Relaxed structures from a DFT study of an O vacancy near the interface of amorphous ZrO2 on amorphous Al2O3

They can include metastable forms and reference structures, such as a clean host or a free molecule. Learned potentials proposed many of the starting structures, and made any amorphous part.

A periodic cell (Al104O315Zr80, charge +2), relaxed in HSE06:
499
Lattice="11 11 0 -11 11 0 0 0 23.5601" pbc="T T T"
O 0.705 4.505 0.139
Al 3.261 18.145 0.055
Zr -0.007 6.529 0.221
O 0.702 15.503 0.155
Zr 0.02 17.55 0.15
Zr 1.125 9.478 0.33
Zr 4.619 13.215 0.408
Zr 1.063 20.453 0.395
O -1.382 3.046 0.524
O 3.836 5.344 0.499
O -4.021 7.172 0.535
O 7.127 7.253 0.486
O 2.301 11.164 0.499
Zr -6.408 13.283 0.457
O -1.414 14.083 0.545
O 3.733 16.421 0.536
O -8.734 11.129 0.602
Zr -2.914 12.797 0.818
Zr 8.106 12.783 0.784
O -1.13 8.145 1.041
Zr -3.088 8.862 1.029
Zr 8.069 8.887 1.022
Zr -6.582 10.007 1.012
Zr 4.488 9.984 1.047
O -0.9 19.267 1.059
O 1.637 18.549 1.255
O -6.66 7.782 1.397
O -2.487 10.931 1.39
O 8.556 10.932 1.413
O 1.357 7.629 1.467
O 4.341 7.693 1.451
O -3.584 4.935 1.59
O 0.879 12.965 1.636
O -3.593 15.981 1.599
O 0.84 1.914 1.691
O 6.307 9.748 1.732
O -4.76 9.823 1.728
Zr -5.646 5.8 1.839
Zr 5.353 5.72 1.972
O 4.347 12.014 1.967
O -6.706 12.079 2.005
O 4.986 14.628 1.989
O -0.831 5.714 2.091
O -6.02 14.659 2.092
O -0.783 16.845 2.116
Zr -0.021 3.765 2.188
Zr 0.014 14.81 2.164
O 0.608 9.953 2.271
O 0.735 20.784 2.406
O 3.196 9.802 2.608
O -4.093 12.613 2.579
O 6.972 12.599 2.612
O -7.694 9.86 2.695
Zr 2.054 11.601 2.712
Zr -8.941 11.566 2.782
Zr -0.359 8.182 2.954
O 1.599 4.308 3.092
O 8.506 8.911 3.1
O -2.516 8.983 3.073
O 1.607 15.292 3.119
Zr -0.325 19.021 3.079
Zr 2.971 7.878 3.246
Zr 2.995 18.91 3.216
O -4.304 6.712 3.328
O 3.963 17.12 3.349
Zr -2.69 5.328 3.366
O 3.908 6.089 3.405
O 6.661 6.671 3.416
Zr 7.473 10.749 3.363
Zr -3.56 10.79 3.392
Zr -2.677 16.348 3.375
O -1.499 3.569 3.627
Zr -5.843 13.322 3.627
Zr 5.209 13.4 3.58
O -1.492 14.618 3.576
O 1.295 18.025 3.878
O 1.215 7.107 3.999
O 3.343 12.54 4.088
O -7.759 12.629 4.115
O -1.951 11.803 4.16
O 6.956 14.914 4.214
O -1.544 6.993 4.32
O 9.037 11.667 4.285
O -3.991 14.975 4.259
O -4.909 9.591 4.408
O 0.97 11.826 4.393
O -1.597 17.931 4.409
O 6.135 9.65 4.483
O -10.009 11.677 4.516
Zr 2.714 4.849 4.602
Zr 2.679 16.011 4.603
O 4.417 14.901 4.7
Zr -3.474 7.97 4.792
O -6.537 14.868 4.766
Zr 7.483 7.939 4.9
O -0.08 9.061 4.865
Zr -2.635 13.545 5.032
O -0.042 19.911 4.985
O -7.518 8.366 5.104
O 3.52 8.447 5.072
Zr 8.369 13.48 5.071
O -4.522 12.52 5.181
O 6.483 12.554 5.291
Zr -0.611 10.907 5.452
O -3.411 5.994 5.61
O -2.53 9.74 5.595
Zr 10.426 10.781 5.581
O 1.795 3.351 5.689
O 8.578 9.533 5.726
O 1.859 14.41 5.684
Zr 0.16 7.185 5.826
O -3.466 17.024 5.82
Zr 2.377 12.434 5.895
Zr 5.855 15.778 5.939
Zr -8.655 12.36 6.001
Zr -6.169 9.425 6.074
Zr 4.816 9.502 6.134
Zr -5.109 15.716 6.065
Zr -0.081 18.133 6.117
O 1.787 5.868 6.172
O -6.819 11.385 6.186
O 1.613 16.916 6.173
O -0.969 12.957 6.305
O -0.769 16.133 6.346
O -0.973 1.847 6.364
O -0.652 5.366 6.425
O 4.156 11.465 6.381
O 4.188 16.91 6.412
O 4.309 5.956 6.506
O -4.448 8.287 6.558
O 1.331 10.88 6.629
O -3.118 3.584 6.697
O 6.499 8.362 6.653
O -3.246 14.478 6.744
O -9.698 10.851 6.841
O 5.016 14.337 7.206
Zr 0.767 15.095 7.24
Zr 0.864 4.177 7.285
O -6.11 14.276 7.264
Zr -2.462 5.393 7.415
O 1.149 8.097 7.353
Zr -5.229 12.387 7.392
Zr -3.119 9.611 7.526
O -1.03 10.477 7.508
Zr 5.828 12.458 7.459
O 1.155 19.069 7.48
O -1.839 7.628 7.645
Zr 7.85 9.718 7.595
O 9.95 10.425 7.642
Zr -2.478 16.254 7.57
Zr 3.032 6.882 7.68
O -3.206 11.772 7.653
Zr 2.915 17.882 7.652
O -1.514 18.24 7.711
O -5.128 10.296 7.824
O 7.852 11.827 7.774
O -4.48 5.421 7.925
O -7.146 8.676 7.941
O 5.871 10.383 7.912
O 1.654 2.341 7.97
O 3.785 8.772 7.953
O 1.649 13.282 7.952
O -4.542 16.269 8.066
Zr 0.794 9.938 8.268
Zr -1.495 12.599 8.277
Zr -1.341 1.57 8.355
O -0.798 3.654 8.431
O -0.946 14.689 8.508
O 1.645 16.384 8.546
Zr 0.781 20.851 8.519
O 1.509 5.566 8.669
O -6.972 11.888 8.698
Zr 5.302 15.298 9.017
O 4.2 12.1 9.074
Zr -5.857 15.227 9.139
O -4.824 13.391 9.175
O 6.345 13.497 9.188
O -2.045 5.68 9.401
O 4.184 17.049 9.439
O 3.905 6.219 9.507
O 8.336 9.126 9.459
Zr -6.591 9.989 9.463
Zr 4.438 10.067 9.521
O 0.005 0.617 9.619
O -2.525 9.39 9.57
O -0.123 11.681 9.565
O -2.396 16.569 9.601
Zr -1.391 7.633 9.68
O 2.229 10.537 9.655
Zr -8.456 12.776 9.744
O 3.249 3.682 9.831
O -8.705 10.34 9.803
Zr 2.316 12.845 9.824
O 3.45 14.618 9.772
O 0.261 8.736 9.886
Zr -1.484 18.403 9.936
O 0.12 19.637 10.087
O -5.11 8.388 10.209
O -2.19 13.159 10.176
O 2.375 18.332 10.336
O -1.674 2.331 10.389
Zr -1.009 4.197 10.447
O 5.704 8.523 10.398
O -4.955 10.846 10.443
Zr 2.291 16.24 10.46
Zr 2.19 5.448 10.607
O 5.985 11.011 10.649
Zr -1.42 15.064 10.643
O 1.058 14.598 10.658
O 0.955 3.837 11.042
Zr 5.529 12.917 10.973
Zr -6.498 7.227 11.108
Zr -4.864 12.75 11.082
O -5.225 14.922 11.065
O 5.844 15.066 11.051
O -0.351 16.947 11.106
O -0.272 6.181 11.189
Zr -3.705 9.48 11.225
Zr 7.367 9.625 11.2
O 2.217 7.497 11.265
O -6.861 12.418 11.271
O -7.231 9.079 11.428
Zr 1.624 9.395 11.392
O 3.684 9.522 11.409
O -2.426 7.723 11.512
Zr -0.914 11.857 11.488
O 3.649 12.656 11.531
Zr -0.617 0.924 11.634
Zr 4.402 7.569 11.647
O -9.313 12.432 11.643
O -2.451 18.858 11.634
Zr 1.652 19.887 11.565
O 8.353 11.345 11.822
O 1.253 12.286 11.78
O -2.445 4.757 11.971
O -2.955 11.401 11.989
O 3.575 5.655 12.181
O -0.781 13.737 12.207
O -2.739 15.448 12.171
O 3.309 16.837 12.207
Al -4.236 4.783 12.302
Al -1.63 6.347 12.262
O -4.819 6.486 12.287
O 6.215 6.552 12.305
O -0.134 10.044 12.31
Al -4.475 15.812 12.325
O 0.1 21.152 12.28
Al 0.922 14.127 12.381
Al -7.853 11.824 12.665
Al 1.481 2.937 12.763
O 6.415 13.028 12.84
Al -0.186 17.218 12.869
O -0.203 2.462 12.996
Al 2.7 12.172 12.959
O 1.173 18.392 12.991
O -4.552 13.142 13.069
Al -3.368 18.338 13.12
O 7.003 9.089 13.153
O 0.729 15.734 13.236
O -4.042 9.005 13.275
O -8.772 10.299 13.36
O 2.067 10.343 13.429
Al 8.017 12.207 13.446
Al -3.834 7.262 13.514
O -6.374 11.131 13.521
O 1.664 4.496 13.621
Al -2.955 12.338 13.641
O 2.185 13.812 13.592
O 3.939 8.117 13.723
O -1.844 17.282 13.702
Al 2.978 5.686 13.831
O 4.185 11.596 13.846
O -1.222 11.732 13.835
O -8.17 13.128 13.822
Al 2.737 17.491 13.8
O -2.257 6.429 13.891
O 9.643 11.436 13.893
O -4.202 4.604 14.079
Al 0.247 10.619 14.084
O -4.346 15.567 14.087
Al 0.4 21.565 14.076
O -7.453 8.083 14.178
Al -2.562 15.547 14.16
O -2.379 2.748 14.316
Al 5.575 12.509 14.34
Al -7.331 9.887 14.413
Al 3.628 9.943 14.391
Al -5.5 12.409 14.366
O -2.319 13.817 14.469
Al -2.419 4.529 14.57
Al -0.801 1.924 14.745
O 6.935 11.416 14.669
O 4.386 16.788 14.664
O 4.453 5.659 14.781
Al 6.832 9.648 14.834
O -4.022 11.455 14.835
O 6.796 7.31 14.906
Al -4.248 9.711 14.916
Al 1.52 15.028 14.883
O 0.789 1.093 15.035
Al 4.95 7.447 15.089
O 0.816 12.109 15.092
Al -0.78 13.087 15.118
O 2.026 6.276 15.241
O -4.439 7.257 15.177
O -0.63 4.483 15.256
Al -6.248 7.44 15.343
Al 5.448 15.579 15.258
O 1.957 16.77 15.279
Al 1.137 4.686 15.371
O 5.152 9.422 15.426
O -0.277 9.58 15.411
Al -5.487 15.426 15.385
O -0.142 20.535 15.367
O 5.233 13.814 15.492
O -0.173 14.789 15.516
O -5.878 9.381 15.573
Al -8.658 12.592 15.734
O -5.841 13.648 15.653
O 8.227 9.185 15.812
O -7.701 11.02 15.761
O -2.899 9.17 15.915
O 3.008 10.668 15.938
O -2.577 16.174 15.977
O 2.101 3.411 16.101
Al -2.805 18.324 16.099
O -2.751 5.317 16.232
Al 2.155 12.237 16.235
O 2.367 14.091 16.183
Al -2.961 7.377 16.283
Al 9.33 10.479 16.444
O 9.593 12.309 16.373
O -1.064 18.058 16.416
O -1.418 12.191 16.505
O -1.188 7.212 16.632
Al -1.779 10.408 16.614
Al -0.79 16.158 16.622
Al 0.002 19.433 16.714
Al -0.939 5.44 16.797
O 4.255 7.362 16.773
Al 0.018 8.508 16.775
Al 2.48 6.473 16.969
O -6.908 7.229 16.957
Al 2.23 17.235 17.032
O 5.668 15.844 17.086
O -5.113 15.873 17.07
Al 4.305 10.297 17.175
Al -6.733 10.35 17.157
O 0.803 5.473 17.255
O 5.218 11.756 17.343
Al 5.439 13.427 17.29
Al -5.514 13.298 17.433
O 1.547 18.892 17.379
O 1.568 7.959 17.46
O 7.19 13.905 17.508
Al -3.343 15.614 17.528
Al -3.638 4.724 17.631
O -8.364 12.625 17.628
O -3.787 13.812 17.564
O 0.659 16.484 17.552
O 8.001 11.037 17.733
Al 8.486 12.715 17.658
O -3.678 18.179 17.659
O -3.862 7.151 17.802
O -5.628 11.619 17.751
Al -2.5 12.649 17.787
O -0.693 20.749 17.76
Al 2.547 3.413 17.851
Al 5.587 7.637 17.947
O -0.672 9.766 17.859
O -3.04 10.986 17.853
O 2.384 12.469 17.948
O 3.211 5.21 18.015
Al 2.434 14.308 17.98
Al -5.608 7.592 18.109
O -1.484 15.324 18.109
O 3.049 16.079 18.118
O -5.678 9.295 18.23
O 5.544 9.361 18.156
O -8.181 10.124 18.237
O -1.251 4.52 18.272
O 2.977 10.059 18.442
Al 4.909 4.978 18.622
O 4.327 14.096 18.596
O -6.594 14.187 18.573
Al 4.719 15.911 18.667
Al 6.918 10.251 18.842
Al -4.373 10.365 18.827
Al 2.065 19.705 18.863
Al 2.071 8.705 18.975
O 1.247 3.546 19.075
O 1.058 14.505 19.139
O -1.938 2.131 19.248
Al 0.262 4.981 19.177
Al -8.373 11.615 19.217
Al 0.101 16.055 19.238
O -3.379 5.146 19.307
O 5.272 6.609 19.306
O -3.422 16.122 19.256
Al -0.337 21.445 19.347
O -5.895 6.493 19.413
O -1.894 13.034 19.362
Al -2.99 17.968 19.413
Al -3.111 7.073 19.518
Al -0.386 10.394 19.489
Al 2.623 11.497 19.483
O -10.187 11.74 19.549
O 7.716 8.884 19.648
O -1.262 17.82 19.624
O -3.564 8.949 19.672
Al -2.143 3.895 19.798
O -1.415 7.067 19.787
O 0.801 11.619 19.802
Al -2.234 14.821 19.801
O 0.607 20.037 19.826
O 0.628 9.022 19.924
O 1.057 6.269 20.142
O 2.992 7.926 20.228
O 6.683 11.439 20.227
O 1.1 17.246 20.167
O 2.977 18.974 20.154
O -4.413 11.463 20.317
Al 0.963 2.344 20.37
O -8.281 13.014 20.358
Al 0.916 13.298 20.408
O 5.321 15.369 20.449
O -5.736 15.47 20.435
O 9.457 10.877 20.537
O 2.678 12.999 20.486
O -7.328 10.668 20.643
O -1.64 10.769 20.625
Al 3.927 14.181 20.608
Al -7.095 14.253 20.563
Al -0.017 18.566 20.58
Al -0.064 7.585 20.664
Al -2.823 12.255 20.728
Al 8.241 12.319 20.667
O -0.647 4.168 20.75
O 3.708 10.641 20.789
O -0.8 15.232 20.765
Al 2.626 6.321 21.032
O -3.257 14.021 21.029
Al 2.667 17.331 20.996
Al 5.744 6.088 21.11
O 7.868 14.076 21.079
O -3.743 18 21.105
Al -5.375 6.055 21.195
O -3.905 7.041 21.169
O 2.883 4.542 21.347
Al 7.257 8.728 21.344
O 2.961 15.536 21.333
Al -3.913 8.792 21.376
Al 3.958 8.902 21.383
Al -7.15 8.956 21.364
Al -5.864 11.346 21.435
Al 5.269 11.277 21.425
O 5.662 9.374 21.629
O 5.04 13.191 21.599
O -6.038 13.29 21.625
O -5.481 9.43 21.781
Al 6.36 14.447 21.817
O 4.362 6.947 21.897
O -6.757 6.96 21.934
Al -4.682 14.468 21.852
O 0.448 2.363 22.101
O 0.396 13.406 22.119
Al 9.498 10.657 22.281
O 0.025 19.041 22.294
O 0.088 8.048 22.378
Al -1.579 10.623 22.378
O -2.607 12.035 22.509
O 8.407 12.015 22.466
O -4.588 16.092 22.526
Al -0.657 3.821 22.566
O -4.647 5.052 22.573
O -2.737 9.3 22.602
O 8.392 9.31 22.562
Al -0.697 14.847 22.58
O 1.91 17.337 22.657
O 1.997 6.391 22.755
O -1.622 5.468 22.934
O -7.977 8.943 23.03
O -1.609 16.488 22.969
Al 2.469 4.543 23.137
O 3.164 8.885 23.08
O -0.006 10.905 23.073
Al 2.472 15.558 23.106
O 0.009 21.939 23.085
O 5.1 11.317 23.214
O -6.04 11.416 23.218
O 2.761 13.787 23.414
Al 1.237 1.514 23.515
O 2.719 2.776 23.464
Al -3.288 5.665 23.523
Al 3.518 7.07 23.524
Al 1.264 12.559 23.472
O -4.476 13.729 23.521
O 6.549 13.688 23.496
Al -3.276 16.69 23.526

A periodic cell (Al104O315Zr80, charge +1, net moment 1 μB), relaxed in HSE06:
499
Lattice="11 11 0 -11 11 0 0 0 23.5601" pbc="T T T"
O 0.705 4.494 0.149
Al 3.291 7.113 0.068
Al 3.281 18.133 0.058
Zr 0.007 6.535 0.17
O 0.709 15.496 0.169
Zr 0.03 17.545 0.174
Zr 1.099 9.451 0.373
Zr 4.619 13.224 0.427
Zr -6.391 13.255 0.432
Zr 1.085 20.449 0.382
O -1.379 3.057 0.509
O 3.736 5.388 0.535
O -3.915 7.191 0.549
O 7.139 7.26 0.517
O -1.403 14.077 0.547
O 3.741 16.405 0.54
O -8.723 11.133 0.595
O 2.285 11.141 0.574
Zr -2.888 12.779 0.821
Zr 8.114 12.8 0.794
O -0.946 8.262 1.035
Zr -3.007 8.88 1.02
Zr 8.072 8.903 1.032
Zr -6.547 9.984 1.021
Zr 4.479 9.965 1.05
O -0.897 19.268 1.069
O 1.624 7.537 1.286
O 1.664 18.552 1.256
O 4.359 7.734 1.435
O -6.635 7.763 1.403
O -2.442 10.921 1.423
O 8.566 10.953 1.426
O -3.575 4.936 1.608
O -3.59 15.988 1.616
O 0.852 1.937 1.686
O -4.709 9.799 1.713
O 6.314 9.778 1.724
O 0.866 12.946 1.675
Zr -5.659 5.773 1.876
Zr 5.326 5.76 1.921
O 4.345 12.043 1.995
O -6.666 12.057 1.99
O 4.99 14.645 2.011
O -6.016 14.652 2.04
O -0.797 5.818 2.1
O -0.775 16.845 2.124
Zr 0.001 3.8 2.178
Zr 0.009 14.806 2.183
O 0.728 9.818 2.365
O 0.749 20.788 2.396
O -4.061 12.591 2.594
O 6.968 12.623 2.611
O 3.297 9.829 2.69
O -7.68 9.855 2.692
Zr -8.948 11.562 2.77
Zr 2.078 11.581 2.751
Zr -0.397 8.102 3.033
O 1.581 4.314 3.134
O -2.512 8.922 3.085
O 8.5 8.934 3.111
O 1.595 15.292 3.148
Zr -0.339 19.042 3.088
Zr 2.979 18.911 3.219
Zr 2.955 7.897 3.256
Zr -2.709 5.316 3.399
O 3.895 6.103 3.37
O -4.343 6.67 3.387
O 6.646 6.683 3.412
Zr -3.558 10.754 3.403
Zr 7.446 10.772 3.359
Zr -2.702 16.35 3.396
O 3.933 17.12 3.356
O -1.509 3.572 3.589
Zr -5.836 13.326 3.589
Zr 5.189 13.394 3.605
O -1.505 14.607 3.582
O 1.275 18.049 3.877
O 1.197 7.136 3.968
O -7.761 12.615 4.088
O 3.312 12.564 4.119
O -1.953 11.755 4.179
O 6.962 14.915 4.238
O -4.009 14.952 4.242
O 9.016 11.665 4.306
O -1.591 6.952 4.373
O -4.927 9.559 4.42
O 0.969 11.767 4.435
O -1.598 17.952 4.412
O 6.13 9.649 4.486
O -10.024 11.684 4.504
Zr 2.732 4.883 4.631
Zr 2.679 16.007 4.628
O -6.539 14.849 4.724
O 4.423 14.919 4.707
Zr -3.513 7.935 4.852
Zr 7.476 7.952 4.898
O -0.148 9.002 4.942
Zr -2.648 13.517 5.023
O -0.044 19.94 4.989
O -7.544 8.363 5.123
O 3.5 8.407 5.131
Zr 8.363 13.483 5.064
O -4.532 12.503 5.182
O 6.453 12.537 5.254
Zr -0.626 10.867 5.493
O -2.565 9.703 5.628
Zr 10.416 10.797 5.599
O 1.843 3.366 5.729
O -3.425 5.974 5.696
O 1.858 14.412 5.716
O 8.59 9.527 5.757
O -3.46 17.012 5.773
Zr 2.332 12.419 5.939
Zr 0.028 7.141 5.958
Zr -8.667 12.376 5.974
Zr -5.116 15.717 6.012
Zr 5.865 15.771 5.979
O 1.696 5.885 6.139
Zr -6.203 9.441 6.084
Zr 4.804 9.506 6.138
Zr -0.095 18.156 6.12
O -6.849 11.394 6.174
O 1.606 16.945 6.171
O -0.967 1.912 6.341
O -0.718 5.216 6.336
O 4.242 5.921 6.324
O -1.005 12.925 6.31
O -0.776 16.152 6.337
O 4.123 11.459 6.376
O 4.179 16.912 6.453
O -4.471 8.296 6.619
O -3.203 3.506 6.722
O 6.495 8.368 6.657
O 1.259 10.894 6.718
O -3.251 14.478 6.721
O -9.72 10.88 6.84
O -6.122 14.301 7.237
O 4.941 14.315 7.207
Zr 0.799 4.167 7.295
Zr 0.75 15.124 7.251
O 1.166 8.113 7.357
Zr -5.261 12.422 7.394
Zr 5.805 12.468 7.448
Zr -2.44 5.264 7.53
O -1.104 10.443 7.546
O 1.126 19.11 7.488
Zr 3.015 6.896 7.55
Zr -3.197 9.69 7.558
Zr 7.829 9.746 7.601
Zr -2.487 16.251 7.563
O -1.582 7.353 7.67
O 9.941 10.474 7.68
O -3.234 11.796 7.689
O 7.832 11.846 7.728
Zr 2.901 17.914 7.659
O -1.529 18.248 7.716
O -5.18 10.34 7.807
O 3.805 8.759 7.95
O 5.844 10.398 7.917
O 1.582 2.355 8.01
O -4.506 5.356 7.96
O -7.193 8.729 7.968
O 1.56 13.29 7.969
O -4.551 16.292 8.008
Zr -1.373 1.652 8.341
Zr 0.703 9.873 8.328
Zr -1.494 12.617 8.294
O -0.906 3.762 8.47
O -0.974 14.708 8.485
O 1.573 16.453 8.545
Zr 0.765 20.888 8.523
O 1.488 5.618 8.58
O -7.027 11.942 8.683
Zr 5.193 15.29 9.019
O 4.106 12.072 9.056
Zr -5.847 15.241 9.108
O -4.839 13.405 9.169
O 6.258 13.493 9.196
O 3.937 6.096 9.275
O 4.115 17.088 9.431
O 8.294 9.138 9.469
O -2.638 9.202 9.523
Zr -6.628 10.05 9.497
Zr 4.38 10.052 9.526
O 0.032 0.74 9.639
O -2.308 5.609 9.574
O -0.193 11.657 9.597
O -2.395 16.579 9.601
O 2.164 10.476 9.68
O 3.304 14.665 9.737
O 3.267 3.65 9.848
Zr -1.473 7.488 9.787
O -8.751 10.439 9.83
Zr -8.527 12.762 9.758
Zr 2.294 12.858 9.818
Zr -1.502 18.427 9.93
O 0.158 8.691 9.955
O 0.068 19.713 10.099
O -5.188 8.462 10.238
O -2.181 13.212 10.189
O -1.898 2.29 10.259
Zr 2.299 5.46 10.433
O 5.647 8.513 10.439
O -4.931 10.915 10.354
O 2.298 18.38 10.355
Zr 2.175 16.306 10.472
O 5.97 10.999 10.609
Zr -1.262 4.189 10.741
O 0.928 14.657 10.657
Zr -1.402 15.085 10.654
O 0.909 4.004 10.866
O 2.341 7.522 11.04
Zr 5.553 12.902 11.013
O 5.684 15.055 11.049
Zr -6.567 7.267 11.105
Zr -4.904 12.785 11.105
O -5.217 14.959 11.059
O -0.338 17.01 11.106
O -0.443 6.214 11.232
Zr -3.756 9.548 11.228
Zr 7.312 9.604 11.211
O -6.886 12.372 11.262
O -7.308 9.126 11.402
Zr 1.593 9.369 11.415
O 3.655 9.588 11.475
Zr -0.955 11.904 11.533
O 3.66 12.709 11.521
Zr -0.768 0.958 11.562
O -2.483 18.86 11.637
Zr 1.598 19.946 11.605
Zr 4.382 7.639 11.766
O -2.385 7.884 11.754
O 1.262 12.348 11.757
O 8.318 11.308 11.908
O -9.274 12.616 11.857
O -3.009 11.463 11.986
O -2.658 4.513 12.227
O 3.523 5.701 12.175
O -4.845 6.529 12.209
O -2.72 15.477 12.187
O 3.264 16.851 12.189
Al -4.412 4.804 12.291
O 6.194 6.553 12.343
O -0.146 10.123 12.311
O -0.796 13.76 12.273
Al -4.462 15.812 12.349
O 0.097 21.258 12.279
Al 1.134 3.17 12.434
Al 0.911 14.151 12.384
O -0.571 2.817 12.45
Al -1.014 7.08 12.669
Al -7.787 11.865 12.748
Al 2.706 12.195 12.939
O 6.442 13.018 12.858
Al -0.196 17.258 12.879
O 1.145 18.442 13.017
O -4.633 13.175 13.087
Al -3.381 18.338 13.138
O -4.087 9.07 13.223
O 6.959 9.084 13.165
O 0.733 15.772 13.223
Al -3.689 7.33 13.291
O -8.777 10.372 13.396
O 2.055 10.382 13.442
O -6.281 10.945 13.431
Al 8.069 12.27 13.51
O 1.76 4.247 13.642
O 2.179 13.835 13.594
Al -3.058 12.368 13.698
O -1.845 17.314 13.717
Al 3.021 5.509 13.827
O 3.95 8.181 13.767
O 4.215 11.601 13.798
O 9.807 11.731 13.848
Al 2.723 17.488 13.8
O -2.191 6.426 13.872
O -1.284 11.734 13.864
O -4.401 4.563 14.051
O -7.422 8.06 14.11
Al 0.231 10.644 14.092
Al -10.558 10.775 14.059
O -7.494 12.956 14.136
O -4.308 15.607 14.115
Al -2.608 4.537 14.231
Al -2.536 15.566 14.182
Al -5.718 12.448 14.349
Al 5.601 12.491 14.346
O -2.428 2.776 14.414
Al -7.297 9.849 14.391
Al 3.634 9.986 14.396
O -2.354 13.833 14.507
O 6.983 11.412 14.692
O 4.317 16.749 14.659
O 4.501 5.637 14.762
O 0.92 1.417 14.873
O 6.801 7.349 14.941
Al 6.841 9.635 14.86
Al -4.274 9.741 14.873
O -4.114 11.489 14.859
Al 1.502 15.053 14.881
Al -0.788 2.172 14.966
O -4.384 7.224 14.994
Al 4.95 7.431 15.106
O 0.8 12.138 15.086
Al -0.81 13.096 15.115
O 2.069 6.125 15.213
O -0.44 4.062 15.34
Al -6.183 7.408 15.257
Al 5.346 15.521 15.28
O 1.917 16.796 15.28
Al 1.267 4.508 15.433
O -0.267 9.579 15.404
Al -5.431 15.42 15.435
O -0.101 20.733 15.389
O 5.157 9.462 15.468
O 5.192 13.736 15.544
O -0.194 14.817 15.502
O -5.854 9.313 15.58
Al -8.467 12.598 15.739
O -2.886 9.159 15.839
O 8.274 9.196 15.801
O -7.7 10.911 15.79
O -5.681 13.679 15.766
O 3.055 10.754 15.93
O -2.543 16.225 16.01
O 2.392 3.411 16.149
O -2.686 5.202 16.07
Al -2.916 7.314 16.104
Al -2.765 18.331 16.116
Al 2.144 12.278 16.228
O 2.349 14.128 16.188
O 9.66 12.295 16.442
O -0.997 18.111 16.373
O -1.138 7.106 16.506
Al 9.358 10.479 16.49
O -1.39 12.185 16.52
Al -1.779 10.386 16.587
Al -0.75 16.2 16.631
Al -0.916 5.293 16.681
Al 0.008 8.446 16.733
Al 0.066 19.5 16.662
O 4.264 7.324 16.773
O -6.859 7.193 16.89
Al 2.491 6.402 16.963
Al 2.275 17.247 17.021
O 5.691 15.822 17.059
O -5.068 15.929 17.114
O 0.83 5.388 17.212
Al -6.699 10.292 17.166
Al 4.325 10.292 17.176
Al 5.466 13.381 17.336
O 1.575 7.906 17.41
O 1.586 18.91 17.354
Al -3.582 4.71 17.525
O 5.29 11.705 17.506
Al -5.432 13.266 17.484
O 7.208 13.879 17.503
Al -3.306 15.65 17.566
O 0.7 16.497 17.568
O -3.798 7.1 17.672
O 8.019 11.021 17.748
O -8.295 12.582 17.655
Al 8.5 12.701 17.688
O -3.725 13.836 17.66
O -3.638 18.19 17.677
O -0.688 9.7 17.832
O -3.013 10.982 17.848
O -5.604 11.581 17.792
Al -2.454 12.642 17.813
O -0.662 20.731 17.783
Al 2.648 3.371 17.916
O 2.418 12.487 17.938
Al -5.542 7.555 18.02
Al 5.605 7.603 17.952
Al 2.457 14.326 17.987
O 3.243 5.205 18.09
O -1.44 15.366 18.135
O 3.091 16.091 18.127
O -1.256 4.469 18.215
O -5.634 9.249 18.221
O 5.531 9.319 18.157
O -8.137 10.086 18.27
O 2.96 10.046 18.399
O 4.352 14.098 18.607
O -6.527 14.175 18.621
Al 4.957 4.978 18.668
Al 4.777 15.909 18.663
Al -4.347 10.343 18.81
Al 6.867 10.273 18.833
Al 2.085 8.667 18.928
Al 2.082 19.681 18.873
O 1.258 3.51 19.056
Al 0.264 4.95 19.123
O -3.381 5.122 19.228
Al -8.324 11.577 19.235
O 1.085 14.498 19.151
Al 0.127 16.039 19.243
O -1.927 2.115 19.27
O 5.309 6.612 19.343
O -3.39 16.136 19.294
O -5.811 6.502 19.369
Al -3.088 7.037 19.439
Al -0.368 10.36 19.448
O -1.839 13.038 19.386
Al -0.311 21.429 19.371
Al 2.638 11.478 19.461
Al -3.006 17.99 19.459
O -3.517 8.911 19.624
O -10.146 11.712 19.564
O -1.388 7.011 19.704
O 7.661 8.9 19.67
O -1.282 17.874 19.676
Al -2.153 3.889 19.773
O 0.813 11.599 19.768
Al -2.212 14.827 19.818
O 0.639 20.026 19.85
O 0.643 8.989 19.88
O 1.084 6.243 20.061
O 3.011 7.91 20.188
O 1.097 17.242 20.182
O 3 18.938 20.155
O -4.367 11.439 20.316
O 6.68 11.433 20.256
Al 1.002 2.32 20.362
O -8.241 13.001 20.354
Al 0.931 13.271 20.408
O 9.473 10.87 20.549
O 2.692 12.976 20.481
O 5.319 15.385 20.459
O -5.696 15.475 20.486
Al -0.049 7.54 20.601
O -1.609 10.754 20.599
Al -7.049 14.234 20.578
Al 3.931 14.176 20.605
Al -0.008 18.57 20.608
O -0.659 4.181 20.727
O -7.291 10.644 20.656
Al -2.789 12.251 20.733
Al 8.239 12.315 20.682
O 3.716 10.616 20.762
O -0.778 15.239 20.78
Al 2.646 6.298 20.986
O -3.23 14.018 21.047
Al 2.671 17.312 21.004
O -3.845 7.012 21.132
O 7.856 14.082 21.067
Al -5.337 6.064 21.177
Al 5.713 6.113 21.187
O -3.76 18.012 21.164
O 2.911 4.515 21.327
Al -3.85 8.76 21.337
O 2.955 15.517 21.343
Al 7.234 8.747 21.369
Al -7.105 8.92 21.357
Al 3.942 8.867 21.396
Al -5.814 11.307 21.432
Al 5.249 11.271 21.439
O 5.041 13.198 21.606
O -5.996 13.268 21.636
O -5.426 9.392 21.744
O 5.639 9.374 21.692
Al 6.359 14.454 21.826
O -6.731 6.943 21.927
O 4.3 6.952 21.94
Al -4.656 14.476 21.868
O 0.464 2.369 22.085
O 0.41 13.392 22.124
O 0.045 8.02 22.315
Al -1.531 10.606 22.343
Al 9.505 10.664 22.292
O 0.058 19.053 22.323
Al -0.653 3.818 22.545
O -2.567 12.011 22.511
O 8.419 12.026 22.475
O -4.628 5.065 22.578
O 1.923 6.339 22.649
O -2.689 9.286 22.581
O 8.392 9.322 22.575
Al -0.68 14.842 22.585
O -4.608 16.092 22.594
O 1.924 17.328 22.666
O -1.608 5.463 22.935
O -7.935 8.933 23.031
O -1.599 16.49 22.982
Al 2.462 4.536 23.11
O 3.098 8.913 23.064
O 0.014 10.912 23.085
Al 2.473 15.542 23.115
O 0.021 21.946 23.092
O 5.057 11.332 23.228
O -6.003 11.375 23.211
O 2.737 2.768 23.445
O 2.753 13.769 23.439
Al 1.246 1.521 23.51
Al -3.27 5.655 23.538
Al 1.251 12.535 23.505
O -4.447 13.703 23.525
O 6.55 13.695 23.503
Al -3.262 16.7 23.551
